Cd2Al8As7PS2 (Pm)

This crystal was built from CdAl4P4Se (R3m; itself a constructed crystal) by replacing Se by S, then replacing 87.5% of the P by As in an ordered pattern.

We optimised the atoms and lattice with plane-wave r2SCAN in VASP, keeping the symmetry. We then ran the hybrid HSE06 (VASP) on the result.

Computing times, on virtual CPUs of a shared Intel Xeon server
Method | k-points | One run
r2SCAN (VASP) | 6×3×2 | 6.1 min on 2 CPUs
MS0 (VASP) | 6×3×2 | 8.2 min on 1 CPU
r2SCAN0 (VASP) | 3×2×1 | 2.8 min on 6 CPUs
HSE06 (VASP) | 3×2×1 | 2.7 min on 6 CPUs
One run is the wall time to compute the 20-atom cell from scratch, at fixed geometry with those k-points, plus any analysis of its bands, orbitals and charges, which differs between methods.

The formation energy's elemental references include orthorhombic P and the S8 molecule. Optical values are for the mean permittivity over polarisations, from direct transitions, broadened by 0.1 eV or more, and lack excitons, local fields and phonons. They have a k-mesh of their own (8×4×4), which can leave them a few per cent off. For HSE06 they come from the transitions of r2SCAN, all moved by the difference between the direct gaps, which can jump by a few tenths of an eV where that gap changes its k-point or its bands. The onset of absorption is not the band gap. In tests on known crystals, it was typically 23% too low in PBEsol and 8% too low in r2SCAN, but 9% too high with the hybrid HSE06.

Property | Method and value
Band gap (eV) | r2SCAN gives 1.90, HSE06 gives 2.25
Formation energy (eV/atom) | r2SCAN gives −0.687
Volume per atom (Å³) | r2SCAN gives 23.00
Onset of strong absorption (10 per μm), in eV | r2SCAN gives 3.28, HSE06 gives 3.60

In r2SCAN the gap is indirect; the valence edge is mainly As p; the conduction edge is mainly Al p and As s. r2SCAN0 typically makes a semiconductor's gap 0.7 eV too wide. The hybrid r2SCAN0 in the program VASP disagrees on the band gap, giving 3.12 eV. PBEsol in the program VASP disagrees on the formation energy, giving −0.496 eV/atom.

At 0 K, the machine-learned potential PET-OMAD-S finds no imaginary vibration in a supercell of 80 atoms.

The crystal is monoclinic (Pm). Its primitive cell in fractional coordinates:
a, b, c = 4.013, 6.946, 16.661 Å; α, β, γ = 97.96°, 90°, 90°
Al 0 0.8049 0.4154
Al 0.5 0.3046 0.4134
Al 0.5 0.1028 0.8083
Al 0 0.6012 0.8044
Al 0.5 0.9052 0.2169
Al 0 0.4058 0.2158
Al 0 0.2109 0.6127
Al 0.5 0.698 0.6136
As 0 0.9502 0.8553
As 0.5 0.4528 0.8541
As 0 0.755 0.2658
As 0.5 0.2551 0.2642
As 0.5 0.0528 0.6594
As 0 0.1558 0.4632
As 0.5 0.6533 0.4642
P 0 0.5534 0.6593
S 0.5 0.8594 0.0796
S 0 0.36 0.0784
Cd 0 0.0027 0.0118
Cd 0.5 0.5048 0.0106